Relaxed structures from a DFT study of cleavage through a sheet of Sn on Co sites in the (0001) plane of Co (P63/mmc); 4.78 Sn per nm² or 1 per 4 primitive cells of the plane, neutral cell, cut between atomic planes 1.98 Å apart

They can include metastable forms, forms that only their symmetry keeps from distorting, and reference structures, such as a clean host or a free molecule. Many lattices were held, and may come from another functional. Learned potentials proposed many of the starting structures, and made any amorphous part.

A slab (31 Co and 1 Sn atoms, net moment 48.6 μB), relaxed in PBEsol with the first 8 atoms held:
32
Lattice="4.9146 0 0 2.4573 4.2562 0 0 0 26.4" pbc="T T F"
Co 1.228 0.709 12.203
Co 3.686 0.709 12.203
Co 2.457 2.837 12.203
Co 4.914 2.837 12.203
Co 2.457 1.418 14.188
Co 4.914 1.418 14.188
Co 3.686 3.546 14.188
Co 6.143 3.546 14.188
Co 2.457 1.418 6.298
Co 4.914 1.418 6.298
Co 3.686 3.546 6.299
Co 6.143 3.546 6.298
Co 1.228 0.708 8.225
Co 3.686 0.709 8.227
Co 2.457 2.837 8.225
Co 4.914 2.837 8.225
Co 2.458 1.418 10.235
Co 4.913 1.418 10.235
Co 3.686 3.546 10.236
Co 6.143 3.547 10.235
Co 3.686 0.709 16.149
Co 1.228 0.718 16.175
Co 2.449 2.832 16.175
Co 4.922 2.832 16.175
Co 3.686 3.546 18.139
Co 2.472 1.409 18.15
Co 4.899 1.409 18.15
Co 6.143 3.564 18.15
Co 1.228 0.704 20.063
Co 2.461 2.84 20.063
Co 4.91 2.84 20.063
Sn 3.686 0.709 20.846

A periodic cell of the crystal with a sheet of the guest (Co31Sn, net moment 47.4 μB), relaxed in PBEsol with its height free:
{"group": "P-6m2", "cell": {"a": 4.915, "c": 16.112}, "sites": [["Co", "1c", "1/3", "2/3", 0], ["Co", "2h", "1/3", "2/3", 0.2463], ["Co", "2i", "2/3", "1/3", 0.1228], ["Co", "2i", "2/3", "1/3", 0.3747], ["Co", "3j", 0.3333, 0.1667, 0], ["Co", "3k", 0.332, 0.166, 0.5], ["Co", "6n", 0.1634, 0.3268, 0.3671], ["Co", "6n", 0.1664, 0.3329, 0.1231], ["Co", "6n", 0.3343, 0.1672, 0.2467], ["Sn", "1d", "1/3", "2/3", 0.5]]}
